Relaxed surfaces of MgC4N2H4Cl2 (Cmmm)

Miller indices refer to the conventional cell with roughly a = 7.2 Å, b = 12.3 Å, c = 3.6 Å. A slab's termination, or an adsorbate's site, needn't be the most stable one. Unless it was free, the lattice is the bulk crystal's, which may come from another functional.

A (010) slab (8 C, 4 Cl, 8 H, 2 Mg and 4 N atoms), relaxed in r2SCAN:
26
Lattice="3.602 0 0 0 7.25 0 0 0 24.5845" pbc="T T F"
H 0 1.263 7.165
H 0 5.987 7.165
Cl 1.801 3.625 7.529
C 0 0.693 8.085
C 0 6.557 8.085
N 0 1.389 9.227
Mg 0 3.625 9.229
N 0 5.861 9.227
C 0 0.694 10.364
C 0 6.556 10.364
Cl 1.801 3.625 10.975
H 0 1.248 11.292
H 0 6.002 11.292
H 0 2.377 13.293
H 0 4.873 13.293
Cl 1.801 0 13.61
C 0 2.931 14.22
C 0 4.319 14.22
Mg 0 0 15.355
N 0 2.236 15.358
N 0 5.014 15.358
C 0 2.932 16.5
C 0 4.318 16.5
Cl 1.801 0 17.056
H 0 2.362 17.42
H 0 4.888 17.42
